Relaxed crystal structures

YCo (Cmcm), relaxed in r2SCAN+rVV10:
{"group": "Cmcm", "cell": {"a": 4.095, "b": 10.377, "c": 3.88}, "sites": [["Y", "4c", 0, 0.1438, 0.25], ["Co", "4c", 0, 0.4465, 0.25]]}

ZrCo (Cmcm), relaxed in r2SCAN+rVV10:
{"group": "Cmcm", "cell": {"a": 3.239, "b": 9.498, "c": 4.219}, "sites": [["Zr", "4c", 0, 0.1401, 0.25], ["Co", "4c", 0, 0.4157, 0.25]]}

ZrCo (Pm-3m), no spin, relaxed in r2SCAN+rVV10:
{"group": "Pm-3m", "cell": {"a": 3.152}, "sites": [["Zr", "1a", 0, 0, 0], ["Co", "1b", 0.5, 0.5, 0.5]]}

ThCo (I41/amd), relaxed in r2SCAN+rVV10:
{"group": "I4_1/amd", "origin": 2, "cell": {"a": 3.785, "c": 22.46}, "sites": [["Th", "8e", 0, 0.25, 0.1836], ["Co", "8e", 0, 0.25, 0.0458]]}

ThCo (R-3m), relaxed in r2SCAN+rVV10:
{"group": "R-3m", "cell": {"a": 3.912, "c": 20.347}, "sites": [["Th", "6c", 0, 0, 0.091], ["Co", "6c", 0, 0, 0.335]]}

PaCo (Cmcm), relaxed in r2SCAN+rVV10:
{"group": "Cmcm", "cell": {"a": 3.561, "b": 10.574, "c": 3.832}, "sites": [["Pa", "4c", 0, 0.1363, 0.25], ["Co", "4c", 0, 0.4056, 0.25]]}

PaFe (Cmcm), no spin, relaxed in r2SCAN+rVV10:
{"group": "Cmcm", "cell": {"a": 3.558, "b": 11.037, "c": 3.585}, "sites": [["Pa", "4c", 0, 0.133, 0.25], ["Fe", "4c", 0, 0.4028, 0.25]]}

ThCo (P63/mmc), relaxed in r2SCAN+rVV10:
{"group": "P6_3/mmc", "cell": {"a": 4.216, "c": 5.44}, "sites": [["Th", "2c", "1/3", "2/3", 0.25], ["Co", "2a", 0, 0, 0]]}
